Relaxed structures: Ta2Ru5As

In Ta2Ru5As, one Ta atom in 8 was replaced by Ti or Nb. All runs used one cell of 32 atoms, in which the atoms and the lattice relaxed.

Ta2Ru5As (Pbam), relaxed in HSE06:
{"group": "Pbam", "cell": {"a": 5.397, "b": 10.567, "c": 4.023}, "sites": [["As", "2d", 0, 0.5, 0.5], ["Ru", "2b", 0, 0, 0.5], ["Ru", "4g", 0.1778, 0.3945, 0], ["Ru", "4h", 0.0826, 0.7495, 0.5], ["Ta", "4g", 0.1632, 0.1436, 0]]}

Ti substituting for Ta in Ta2Ru5As (Pbam), 1 in 8, relaxed in r2SCAN:
32
Lattice="-5.3998 0.0071 -4.0678 5.3998 -0.0071 -4.0678 0.014 -10.554 0" pbc="T T T"
Ru 0.117 -10.46 -6.114
Ru 2.188 -8.017 -6.114
Ru -0.504 -7.831 -6.103
Ru -2.612 -5.356 -6.102
As 0.053 -5.24 -6.104
Ru -2.287 -2.689 -6.101
Ru 0.41 -2.579 -6.103
As -2.667 -0.024 -6.096
Ru 3.681 -9.456 -4.068
Ru -1.727 -9.45 -4.068
Ti -4.537 -9.017 -4.068
Ta 0.871 -9.028 -4.068
Ta -1.83 -6.813 -4.068
Ta 3.561 -6.828 -4.068
Ru -4.439 -6.389 -4.068
Ru 0.962 -6.381 -4.068
Ru 4.446 -4.159 -4.068
Ru -0.952 -4.146 -4.068
Ta -3.578 -3.769 -4.068
Ta 1.824 -3.772 -4.068
Ta -0.873 -1.489 -4.068
Ta 4.524 -1.502 -4.068
Ru -3.653 -1.13 -4.068
Ru 1.749 -1.129 -4.068
Ru 0.117 -10.46 -2.021
Ru 2.188 -8.017 -2.021
Ru -0.504 -7.831 -2.033
Ru -2.612 -5.356 -2.033
As 0.053 -5.24 -2.032
Ru -2.287 -2.689 -2.034
Ru 0.41 -2.579 -2.033
As -2.667 -0.024 -2.039

Ti substituting for Ta in Ta2Ru5As (Pbam), 1 in 8, relaxed in PBEsol:
32
Lattice="-5.3812 0.0075 -4.0381 5.3812 -0.0075 -4.0381 0.0147 -10.5194 0" pbc="T T T"
Ru 0.089 -10.453 -6.069
Ru 2.203 -7.967 -6.07
Ru -0.479 -7.83 -6.06
Ru -2.631 -5.311 -6.058
As 0.04 -5.235 -6.059
Ru -2.267 -2.662 -6.056
Ru 0.422 -2.589 -6.058
As -2.668 -0.012 -6.051
Ru -1.722 -9.411 -4.038
Ru 3.672 -9.419 -4.038
Ti -4.511 -8.993 -4.038
Ta 0.878 -9.004 -4.038
Ta -1.814 -6.784 -4.038
Ta 3.558 -6.8 -4.038
Ru -4.422 -6.376 -4.038
Ru 0.96 -6.366 -4.038
Ru -0.951 -4.133 -4.038
Ru 4.428 -4.147 -4.038
Ta -3.568 -3.759 -4.038
Ta 1.815 -3.762 -4.038
Ta -0.872 -1.48 -4.038
Ta 4.506 -1.496 -4.038
Ru -3.644 -1.122 -4.038
Ru 1.741 -1.124 -4.038
Ru 0.089 -10.453 -2.007
Ru 2.203 -7.967 -2.006
Ru -0.479 -7.83 -2.016
Ru -2.631 -5.311 -2.019
As 0.04 -5.235 -2.017
Ru -2.267 -2.662 -2.02
Ru 0.422 -2.589 -2.018
As -2.668 -0.012 -2.025

Ti substituting for Ta in Ta2Ru5As (Pbam), 1 in 8, relaxed in HSE06:
32
Lattice="-5.3727 0.0063 -4.054 5.3727 -0.0063 -4.054 0.0123 -10.5039 0" pbc="T T T"
Ru 0.139 -10.384 -6.096
Ru 2.157 -7.987 -6.096
Ru -0.518 -7.789 -6.081
Ru -2.574 -5.354 -6.081
As 0.056 -5.203 -6.083
Ru -2.284 -2.693 -6.081
Ru 0.4 -2.55 -6.083
As -2.65 -0.034 -6.076
Ru -1.719 -9.413 -4.054
Ru 3.662 -9.415 -4.054
Ti -4.523 -8.972 -4.054
Ta 0.858 -8.981 -4.054
Ta -1.831 -6.787 -4.054
Ta 3.536 -6.8 -4.054
Ru -4.42 -6.354 -4.054
Ru 0.956 -6.346 -4.054
Ru -0.943 -4.128 -4.054
Ru 4.428 -4.139 -4.054
Ta -3.56 -3.746 -4.054
Ta 1.815 -3.748 -4.054
Ta -0.87 -1.489 -4.054
Ta 4.501 -1.499 -4.054
Ru -3.63 -1.124 -4.054
Ru 1.743 -1.122 -4.054
Ru 0.139 -10.384 -2.012
Ru 2.157 -7.987 -2.013
Ru -0.518 -7.789 -2.027
Ru -2.574 -5.354 -2.027
As 0.056 -5.203 -2.025
Ru -2.284 -2.693 -2.027
Ru 0.4 -2.55 -2.025
As -2.65 -0.034 -2.032

Nb substituting for Ta in Ta2Ru5As (Pbam), 1 in 8, relaxed in r2SCAN:
32
Lattice="-5.4221 -0.0004 -4.0402 5.4221 0.0004 -4.0402 -0.0007 -10.6236 0" pbc="T T T"
As 2.689 -10.61 -6.062
Ru -0.427 -7.984 -6.064
Ru 2.281 -7.952 -6.062
As -0.01 -5.318 -6.06
Ru 2.696 -5.295 -6.061
Ru 0.453 -2.676 -6.06
Ru -2.258 -2.636 -6.06
Ru -0.021 -0.019 -6.061
Ru -1.74 -9.497 -4.04
Ru 3.676 -9.498 -4.04
Nb -4.531 -9.103 -4.04
Ta 0.891 -9.103 -4.04
Ta -1.819 -6.833 -4.04
Ta 3.602 -6.833 -4.04
Ru -4.455 -6.439 -4.04
Ru 0.966 -6.438 -4.04
Ru -0.965 -4.19 -4.04
Ru 4.457 -4.191 -4.04
Ta -3.598 -3.786 -4.04
Ta 1.825 -3.785 -4.04
Ta -0.887 -1.526 -4.04
Ta 4.533 -1.526 -4.04
Ru -3.676 -1.127 -4.04
Ru 1.746 -1.122 -4.04
As 2.689 -10.61 -2.018
Ru -0.427 -7.984 -2.016
Ru 2.281 -7.952 -2.019
As -0.01 -5.318 -2.02
Ru 2.696 -5.295 -2.02
Ru 0.453 -2.676 -2.021
Ru -2.258 -2.636 -2.02
Ru -0.021 -0.019 -2.019

Nb substituting for Ta in Ta2Ru5As (Pbam), 1 in 8, relaxed in PBEsol:
32
Lattice="-5.3979 -0.0003 -4.0165 5.3979 0.0003 -4.0165 -0.0006 -10.5906 0" pbc="T T T"
As 2.682 -10.58 -6.027
Ru -0.424 -7.96 -6.03
Ru 2.272 -7.928 -6.027
As -0.003 -5.297 -6.025
Ru 2.695 -5.289 -6.026
Ru -2.264 -2.648 -6.024
Ru 0.435 -2.648 -6.024
Ru -0.009 -0.007 -6.027
Ru -1.73 -9.468 -4.017
Ru 3.664 -9.468 -4.017
Nb -4.505 -9.076 -4.017
Ta 0.893 -9.075 -4.017
Ta -1.805 -6.811 -4.017
Ta 3.592 -6.811 -4.017
Ru -4.433 -6.42 -4.017
Ru 0.965 -6.419 -4.017
Ru -0.963 -4.174 -4.017
Ru 4.434 -4.175 -4.017
Ta -3.59 -3.777 -4.017
Ta 1.809 -3.777 -4.017
Ta -0.891 -1.517 -4.017
Ta 4.505 -1.517 -4.017
Ru -3.663 -1.125 -4.017
Ru 1.736 -1.122 -4.017
As 2.682 -10.58 -2.006
Ru -0.424 -7.96 -2.003
Ru 2.272 -7.928 -2.006
As -0.003 -5.297 -2.008
Ru 2.695 -5.289 -2.008
Ru -2.264 -2.648 -2.009
Ru 0.435 -2.648 -2.009
Ru -0.009 -0.007 -2.006

Nb substituting for Ta in Ta2Ru5As (Pbam), 1 in 8, relaxed in HSE06:
32
Lattice="-5.3942 0.0002 -4.0239 5.3942 -0.0002 -4.0239 0.0004 -10.5658 0" pbc="T T T"
As 2.667 -10.542 -6.038
Ru -0.42 -7.952 -6.041
Ru 2.273 -7.9 -6.039
As -0.019 -5.3 -6.036
Ru 2.665 -5.25 -6.037
Ru 0.467 -2.675 -6.035
Ru -2.23 -2.608 -6.035
Ru -0.037 -0.034 -6.039
Ru -1.731 -9.445 -4.024
Ru 3.66 -9.446 -4.024
Nb -4.508 -9.051 -4.024
Ta 0.887 -9.052 -4.024
Ta -1.81 -6.797 -4.024
Ta 3.583 -6.798 -4.024
Ru -4.432 -6.405 -4.024
Ru 0.961 -6.403 -4.024
Ru -0.958 -4.172 -4.024
Ru 4.436 -4.174 -4.024
Ta -3.573 -3.761 -4.024
Ta 1.822 -3.76 -4.024
Ta -0.876 -1.521 -4.024
Ta 4.516 -1.521 -4.024
Ru -3.655 -1.113 -4.024
Ru 1.739 -1.111 -4.024
As 2.667 -10.542 -2.01
Ru -0.42 -7.952 -2.007
Ru 2.273 -7.9 -2.009
As -0.019 -5.3 -2.012
Ru 2.665 -5.25 -2.011
Ru 0.467 -2.675 -2.012
Ru -2.23 -2.608 -2.012
Ru -0.037 -0.034 -2.009
